Relaxed surfaces of In3KNa2Mg3Pb3Se12 (P2/m)

Miller indices refer to the conventional cell with roughly a = 7.0 Å, b = 12.3 Å, c = 7.3 Å, beta = 108.0°. A slab's termination, or an adsorbate's site, needn't be the most stable one. Unless it was free, the lattice is the bulk crystal's, which may come from another functional.

A (131) slab (12 In, 4 K, 12 Mg, 8 Na, 12 Pb and 48 Se atoms), relaxed in r2SCAN with the first 48 atoms held:
96
Lattice="11.6922 0 0 5.2292 17.5486 0 0 0 24.7209" pbc="T T F"
Se 5.596 0.193 10.703
Se 8.346 3.173 10.755
Se 11.236 6.147 10.811
Se 14.1 9.015 10.776
Se 5.181 11.928 10.773
Se 8.048 14.851 10.762
Mg 2.82 0.077 10.876
Pb 8.666 0.073 10.873
In 5.64 3.024 10.899
K 11.487 3.024 10.899
Pb 2.615 5.974 10.925
Mg 8.461 5.97 10.922
Na 5.435 8.891 10.917
In 11.281 8.89 10.916
Pb 8.255 11.798 10.899
Mg 14.101 11.798 10.899
In 5.229 14.706 10.882
Na 11.075 14.705 10.881
Se 2.935 2.875 11.043
Se 8.462 8.745 11.036
Se 11.329 11.668 11.024
Se 14.103 14.581 11.022
Se 5.274 17.448 10.986
Se 5.685 5.854 11.095
Se 5.185 14.718 13.626
Se 2.706 0.149 13.678
Se 5.596 3.124 13.735
Se 8.459 5.991 13.699
Se 11.233 8.904 13.696
Se 14.1 11.827 13.685
In 0 0 13.822
K 5.846 0 13.822
Mg 2.82 2.947 13.845
Pb 8.666 2.95 13.848
In 5.64 5.866 13.839
Na 11.487 5.867 13.84
Pb 2.615 8.774 13.822
Mg 8.461 8.774 13.822
Na 5.435 11.682 13.804
In 11.281 11.682 13.805
Pb 8.255 14.598 13.796
Mg 14.101 14.602 13.799
Se 5.688 8.644 13.948
Se 8.462 11.557 13.945
Se 11.325 14.425 13.909
Se 11.737 2.831 14.018
Se 2.822 5.721 13.959
Se 14.216 17.4 13.966
K 5.443 6.048 7.351
Se 11.235 3.291 7.666
Se 5.128 9.247 7.748
Se 10.809 15.022 7.736
Se 2.252 6.261 7.835
Na 11.501 0.178 7.897
Se 8.459 0.335 7.87
Na 11.088 11.885 7.938
Se 8.026 12.042 7.868
Se 5.715 2.862 8.011
Se 2.854 0.042 8.064
In 5.682 0.12 8.102
Pb 2.594 2.957 8.053
Se 8.599 5.884 8.078
Pb 8.297 8.913 8.09
Se 11.3 8.859 8.133
Se 14.115 11.77 8.107
In 5.242 11.852 8.15
Se 5.307 14.614 8.067
Pb 13.864 14.701 8.056
Mg 8.573 3.057 8.17
In 11.3 5.958 8.166
Mg 14.156 8.982 8.195
Mg 8.143 14.756 8.184
Mg 2.727 5.816 16.537
Mg 8.405 11.59 16.526
In 11.651 2.903 16.619
In 5.627 8.721 16.571
Se 8.447 8.803 16.614
Se 11.262 11.714 16.588
Pb 14.265 11.659 16.631
In 11.262 14.615 16.555
Se 13.963 14.688 16.643
Mg 13.988 17.515 16.551
Pb 3.047 0.066 16.668
Se 11.617 0.161 16.71
Se 2.787 2.982 16.657
Pb 8.698 5.871 16.665
Se 5.562 5.958 16.654
Na 5.832 2.846 16.824
Na 11.473 8.687 16.783
Se 8.874 2.688 16.851
Se 2.843 8.53 16.853
Se 8.617 14.312 16.886
Se 11.752 5.55 16.985
Se 5.741 11.325 16.973
Se 11.327 17.282 17.055
K 5.427 14.524 17.37

A (10-1) slab (6 In, 2 K, 6 Mg, 4 Na, 6 Pb and 24 Se atoms), relaxed in r2SCAN with the first 24 atoms held:
48
Lattice="8.4212 0 0 0 12.1972 0 0 0 24.6674" pbc="T T F"
Se 0.075 0 10.635
Se 0.05 4.075 10.746
Se 0.05 8.122 10.746
Mg 1.963 2.065 10.841
Pb 6.173 2.069 10.841
Mg 1.963 6.099 10.841
Pb 6.173 6.099 10.841
Mg 1.963 10.133 10.841
Pb 6.173 10.128 10.841
Se 3.875 4.075 10.937
Se 3.875 8.122 10.937
Se 3.85 0 11.048
Se 2.031 2.108 13.624
Se 2.008 6.099 13.619
Se 2.031 10.089 13.624
In 3.925 0 13.761
K 8.136 0 13.761
In 3.925 4.09 13.761
Na 8.136 4.091 13.761
In 3.925 8.107 13.761
Na 8.136 8.106 13.761
Se 5.82 2.108 13.898
Se 5.843 6.099 13.903
Se 5.82 10.089 13.898
K 4.199 0 7.27
Se 6.619 2.086 7.684
Se 6.558 6.099 7.747
Se 6.619 10.111 7.684
Na 4.174 4.095 7.92
Na 4.174 8.102 7.92
In 0.022 0 8.046
Se 1.871 2.084 7.98
Se 1.864 6.099 7.992
Se 1.871 10.113 7.98
In 0.007 4.081 8.105
In 0.007 8.116 8.105
Se 4.007 0 16.475
Mg 5.986 2.027 16.483
Mg 5.965 6.099 16.477
Mg 5.986 10.17 16.483
Pb 1.606 2.06 16.609
Se 4.015 4.066 16.552
Pb 1.619 6.099 16.607
Se 4.015 8.131 16.552
Pb 1.606 10.137 16.609
Se 7.805 4.074 16.756
Se 7.805 8.123 16.756
Se 7.754 0 16.969

A (120) slab (9 In, 3 K, 9 Mg, 6 Na, 9 Pb and 36 Se atoms), relaxed in r2SCAN with the first 26 atoms held:
72
Lattice="7.3695 0 0 -2.9058 18.079 0 0 0 29.1377" pbc="T T F"
Se 4.336 14.419 12.282
Se 6.312 5.3 12.355
Na 4.801 7.932 12.669
Mg 3.348 17.009 12.711
Se 3.279 10.562 12.951
Se 5.162 1.449 13.134
Pb 3.685 4.114 13.438
In 2.232 13.154 13.438
Se 2.208 6.78 13.742
Se 1.185 15.746 13.925
Na 2.569 0.297 14.207
Mg 1.116 9.299 14.165
Se 1.057 2.929 14.521
Se 0.128 11.889 14.595
In 0 5.47 14.921
Pb -1.453 14.55 14.966
Se -1.047 7.976 15.314
Se 4.439 17.205 15.257
Mg 6.254 1.652 15.689
K 4.801 10.691 15.689
Se 5.162 4.178 16.121
Se 3.279 13.407 16.063
Pb 3.685 6.833 16.412
In 2.232 15.913 16.457
Se 2.104 9.494 16.783
Se 4.08 0.375 16.856
Se 1.823 1.429 7.765
Na -0.601 13.24 8.114
Se -2.125 15.549 8.283
Se 0.014 6.173 8.583
Mg 0.81 3.658 8.653
Pb -1.369 8.636 8.833
In -2.766 17.971 9.137
Se 4.477 11.739 9.158
Se 6.083 2.504 9.484
Na 4.847 5.152 9.674
Mg 3.502 14.371 9.749
Se 3.481 7.928 9.949
Se 2.366 16.838 10.123
Pb 3.526 1.26 10.155
Se 1.206 12.784 10.438
In 2.513 10.37 10.457
Se 2.238 4.046 10.837
Mg 1.095 6.492 10.967
K -0.319 15.597 10.989
Se 0.112 9.086 11.31
Pb -1.416 11.765 11.627
Se 1.059 0.239 11.708
In -0.138 2.71 11.932
Mg 1.166 12.081 17.095
Na 2.526 3.059 17.24
Se -0.051 14.681 17.644
Se 1.057 5.701 17.655
Pb -1.477 17.229 18.041
In -0.076 8.24 18.059
Se -1.028 10.864 18.318
Mg 6.118 4.505 18.472
Se -0.058 1.989 18.726
Se 5.19 6.899 19.136
Se 3.241 16.142 19.129
In 5.004 0.553 19.301
Pb 3.521 9.65 19.342
Se 2.496 12.373 19.445
Na 5.072 13.597 19.38
Se 3.989 2.998 19.946
Mg 1.111 14.649 20.025
In 0.361 11.274 20.534
K 2.548 5.866 20.627
Se 1.026 8.74 20.657
Se 0.116 17.443 20.675
Pb 1.731 1.789 21.047
Se -0.47 13.382 21.657
